Relaxed structures: Fd-3m MgIn2S4(100) on P-31m BaSb2O6(10-12)

2 cells of MgIn2S4(100) on 2 of BaSb2O6(10-12), with [010] along [1-210]; the film is strained by +0.9% and −1.3% in the plane and +0.2% along its normal. The learned potential PET-MAD placed the film on the substrate, for up to three pairs of terminations. DFT then relaxed up to 6 Å on each side of the interface, with the rest of the substrate held and the rest of the film rigid, and the same atoms of each slab alone.

The interface (16 Ba, 28 In, 14 Mg, 96 O, 56 S and 32 Sb atoms), relaxed in r2SCAN+rVV10:
242
Lattice="10.6268 0 0 0 10.8561 0 0 0 53.76" pbc="T T F"
O 3.589 7.866 7.407
O 8.902 7.866 7.407
O 2.026 0.107 7.641
O 7.339 0.107 7.641
Sb 2.525 9.164 8.19
Sb 7.838 9.164 8.19
O 4.271 1.929 8.434
O 9.585 1.929 8.434
Ba 2.63 5.605 8.686
Ba 7.944 5.605 8.686
O 1.647 2.902 9.003
O 6.96 2.902 9.003
O 1.196 8.096 8.956
O 6.509 8.096 8.956
Sb 2.659 1.177 9.269
Sb 7.973 1.177 9.269
O 3.315 10.125 9.699
O 8.628 10.125 9.699
Sb 5.296 2.485 10.04
Sb 10.609 2.485 10.04
O 4.701 4.423 9.962
O 10.014 4.423 9.962
O 1.019 0.794 10.342
O 6.332 0.794 10.342
O 3.656 1.75 10.927
O 8.97 1.75 10.927
O 1.655 5.806 10.996
O 6.969 5.806 10.996
Ba 0.086 9.241 11.045
Ba 5.399 9.241 11.045
O 4.281 6.736 11.524
O 9.595 6.736 11.524
O 0.608 3.155 11.849
O 5.921 3.155 11.849
Sb 5.306 5.031 11.786
Sb 10.62 5.031 11.786
O 2.041 8.22 12.498
O 7.355 8.22 12.498
Sb 2.66 6.333 12.633
Sb 7.974 6.333 12.633
O 3.678 4.64 12.882
O 8.991 4.64 12.882
Ba 2.657 2.208 13.434
Ba 7.97 2.208 13.434
O 1.021 5.542 13.446
O 6.334 5.542 13.446
O 4.292 9.729 13.422
O 9.606 9.729 13.422
O 1.636 10.632 13.987
O 6.949 10.632 13.987
Sb 2.657 8.936 14.248
Sb 7.97 8.936 14.248
O 3.271 7.041 14.384
O 8.585 7.041 14.384
O 4.699 1.275 14.925
O 10.012 1.275 14.925
Sb 0 10.236 15.062
Sb 5.313 10.236 15.062
O 1.021 8.541 15.322
O 6.334 8.541 15.322
O 1.636 2.774 15.863
O 6.949 2.774 15.863
Ba 0 6.109 15.875
Ba 5.313 6.109 15.875
O 3.678 9.443 15.887
O 8.991 9.443 15.887
O 4.292 3.677 16.428
O 9.606 3.677 16.428
Sb 0 1.981 16.689
Sb 5.313 1.981 16.689
O 0.615 0.086 16.825
O 5.928 0.086 16.825
O 2.042 5.176 17.366
O 7.355 5.176 17.366
Sb 2.657 3.281 17.502
Sb 7.97 3.281 17.502
O 3.678 1.585 17.763
O 8.991 1.585 17.763
O 1.021 2.488 18.328
O 6.334 2.488 18.328
O 4.292 6.675 18.304
O 9.606 6.675 18.304
Ba 2.657 10.01 18.316
Ba 7.97 10.01 18.316
O 1.636 7.578 18.869
O 6.949 7.578 18.869
Sb 2.657 5.882 19.129
Sb 7.97 5.882 19.129
O 3.271 3.987 19.266
O 8.585 3.987 19.266
O 4.699 9.077 19.806
O 10.012 9.077 19.806
Sb 0 7.182 19.943
Sb 5.313 7.182 19.943
O 1.021 5.486 20.204
O 6.334 5.486 20.204
O 1.636 10.576 20.744
O 6.949 10.576 20.744
Ba 0 3.054 20.757
Ba 5.313 3.054 20.757
O 3.678 6.389 20.769
O 8.991 6.389 20.769
O 4.296 0.6 21.221
O 9.604 0.613 21.263
Sb 0.01 9.778 21.575
Sb 5.326 9.774 21.555
O 0.642 7.889 21.7
O 5.939 7.878 21.712
O 2.072 2.199 22.146
O 7.349 2.154 22.237
Sb 2.679 0.262 22.326
Sb 7.987 0.258 22.359
O 3.703 9.418 22.672
O 9.015 9.412 22.678
O 6.361 10.285 23.168
O 1.03 10.412 23.162
O 4.117 3.902 23.28
Ba 2.734 6.907 23.262
Ba 8.022 6.9 23.31
O 9.498 3.676 23.413
Sb 2.571 2.843 23.947
O 6.849 4.529 23.888
O 3.402 1.043 23.974
O 1.458 4.505 24.02
O 8.578 0.959 24.111
Sb 7.816 2.8 24.086
O 0.878 8.069 24.829
O 0.972 2.164 24.947
O 6.08 2.336 24.932
Sb 5.181 4.135 24.951
O 4.844 6.141 24.98
Sb 10.524 3.867 25.107
Ba 5.277 10.621 25.444
O 9.954 5.746 25.494
Ba 10.582 10.55 25.538
O 3.458 3.245 25.691
O 7.107 7.689 25.655
O 8.746 3.218 25.814
Sb 0.548 7.026 26.337
O 5.743 4.556 26.745
Sb 5.834 6.589 26.702
O 0.347 3.655 27.028
S 2.644 0.081 27.064
S 7.846 0.08 27.091
S 2.479 6.077 27.089
In 2.105 2.454 27.278
O 5.079 8.248 27.361
O 10.216 8.313 27.388
In 8.03 8.544 27.45
Mg 9.039 3.967 27.711
S 7.782 6.115 28.138
Mg 4.062 9.49 28.512
S 10.5 0.294 29.44
S 4.904 5.68 29.522
S 2.586 3.127 29.603
S 5.28 0.506 29.729
In 7.944 0.475 29.657
S 7.783 3.024 29.661
In 2.401 5.798 29.794
S 10.512 5.925 29.77
In 10.504 8.608 29.846
In 5.207 3.166 29.855
S 2.437 8.402 29.887
S 7.917 8.777 29.995
Mg 6.499 6.983 30.909
Mg 1.161 1.58 31.039
S 7.829 0.512 32.349
In 5.245 0.305 32.368
S 5.28 2.979 32.368
In 7.906 3.073 32.421
S 2.454 5.847 32.399
In 10.482 5.796 32.384
S 10.605 8.42 32.425
S 5.178 8.541 32.448
S 2.639 0.266 32.492
S 10.485 3.156 32.453
S 7.889 5.667 32.467
In 2.582 8.484 32.457
Mg 3.879 4.438 33.762
Mg 9.192 9.866 33.762
S 5.132 0.283 35.043
S 7.931 3.168 35.037
S 10.446 5.711 35.043
S 2.618 8.596 35.037
In 2.546 0.367 35.107
In 10.516 3.083 35.107
In 7.859 5.795 35.107
In 5.203 8.511 35.107
S 10.588 0.456 35.179
S 2.475 2.993 35.173
S 5.275 5.884 35.179
S 7.788 8.422 35.173
Mg 6.536 1.724 36.458
Mg 1.223 7.152 36.458
S 2.493 0.465 37.737
S 10.576 2.981 37.734
S 7.807 5.893 37.737
S 5.262 8.409 37.734
In 10.521 0.367 37.807
In 2.547 3.079 37.801
In 5.207 5.795 37.807
In 7.86 8.507 37.801
S 7.922 0.266 37.873
S 5.147 3.181 37.871
S 2.608 5.694 37.873
S 10.46 8.609 37.871
Mg 9.192 4.438 39.155
Mg 3.879 9.866 39.155
S 10.41 0.238 40.432
S 7.782 2.896 40.367
S 2.593 3.118 40.421
S 5.097 5.666 40.432
S 2.468 8.323 40.367
S 7.907 8.546 40.421
In 7.814 0.265 40.511
In 5.178 3.005 40.503
In 2.5 5.693 40.511
In 10.492 8.433 40.503
S 5.246 0.387 40.709
S 10.559 5.815 40.709
Mg 1.045 1.843 41.81
Mg 6.359 7.271 41.81
In 7.961 3.052 42.845
In 2.648 8.48 42.845
S 2.481 0.242 43.065
S 5.393 2.99 43.097
S 7.795 5.67 43.065
S 0.079 8.418 43.097
S 7.845 0.437 43.191
S 2.531 5.865 43.191
In 5.197 0.287 43.46
S 10.369 3.099 43.47
In 10.511 5.715 43.46
S 5.056 8.527 43.47
Mg 4.67 5.087 44.212
Mg 9.983 10.514 44.212
In 2.428 0.413 45.604
In 7.741 5.841 45.604
S 4.753 0.67 45.906
S 10.067 6.098 45.906
S 0.261 0.05 46.372
S 5.575 5.478 46.372

The strained slab of Fd-3m MgIn2S4(100) alone (28 In, 14 Mg and 56 S atoms), relaxed in r2SCAN+rVV10:
98
Lattice="10.6268 0 0 0 10.8561 0 0 0 33.6" pbc="T T F"
S 8.16 6.177 6.903
S 1.97 10.361 6.956
S 10.425 3.185 7.054
S 8.274 10.737 7.362
In 0.177 0.936 7.568
In 8.185 8.336 7.669
Mg 9.151 4.566 8.461
Mg 3.224 10.384 8.914
S 5.062 5.677 9.743
S 2.656 3.093 9.774
In 7.885 0.397 9.872
S 5.234 0.485 10.034
S 7.73 3.012 10.025
S 10.529 0.285 10.135
S 0.037 5.954 10.086
In 5.136 3.167 10.239
In 2.6 5.604 10.231
S 2.515 8.381 10.183
S 8.014 8.574 10.194
In 10.604 8.585 10.408
Mg 6.43 6.981 11.316
Mg 1.351 1.828 11.413
S 7.825 0.438 12.594
In 5.253 0.32 12.713
In 7.895 3.036 12.703
In 10.498 5.75 12.739
S 2.659 0.268 12.821
S 5.289 2.96 12.766
S 10.484 3.163 12.816
S 7.911 5.658 12.8
S 2.49 5.852 12.758
In 2.648 8.489 12.771
S 5.214 8.552 12.815
S 0.029 8.363 12.889
Mg 3.895 4.43 14.107
Mg 9.209 9.858 14.107
S 5.149 0.275 15.388
S 7.948 3.16 15.382
S 10.462 5.703 15.388
S 2.634 8.588 15.382
In 2.563 0.359 15.452
S 10.605 0.448 15.524
S 2.491 2.986 15.518
In 10.533 3.075 15.452
In 7.876 5.787 15.452
S 5.291 5.876 15.524
S 7.805 8.414 15.518
In 5.219 8.503 15.452
Mg 6.553 1.716 16.804
Mg 1.239 7.144 16.804
S 2.51 0.457 18.082
S 10.592 2.974 18.079
In 2.563 3.071 18.146
S 7.823 5.885 18.082
S 5.279 8.402 18.079
In 7.877 8.499 18.146
S 7.939 0.258 18.218
In 10.537 0.359 18.152
S 5.163 3.173 18.216
S 2.625 5.686 18.218
In 5.224 5.787 18.152
S 10.477 8.601 18.216
Mg 9.209 4.43 19.5
Mg 3.895 9.858 19.5
S 7.798 2.888 20.712
S 2.485 8.316 20.712
S 10.427 0.23 20.777
In 5.195 2.997 20.849
S 2.61 3.11 20.767
S 5.114 5.658 20.777
In 10.508 8.425 20.849
S 7.923 8.538 20.767
In 7.83 0.257 20.857
In 2.517 5.685 20.857
S 5.263 0.38 21.054
S 10.576 5.808 21.054
Mg 1.062 1.835 22.156
Mg 6.375 7.264 22.156
In 7.978 3.044 23.19
In 2.664 8.473 23.19
S 2.498 0.235 23.411
S 5.409 2.982 23.443
S 7.811 5.663 23.411
S 0.096 8.41 23.443
S 7.861 0.429 23.537
S 2.548 5.857 23.537
In 5.214 0.279 23.805
S 10.386 3.091 23.815
In 10.527 5.707 23.805
S 5.072 8.519 23.815
Mg 4.686 5.079 24.558
Mg 10 10.507 24.558
In 2.444 0.406 25.95
In 7.758 5.834 25.95
S 4.77 0.662 26.251
S 10.083 6.09 26.251
S 0.278 0.042 26.717
S 5.591 5.47 26.717
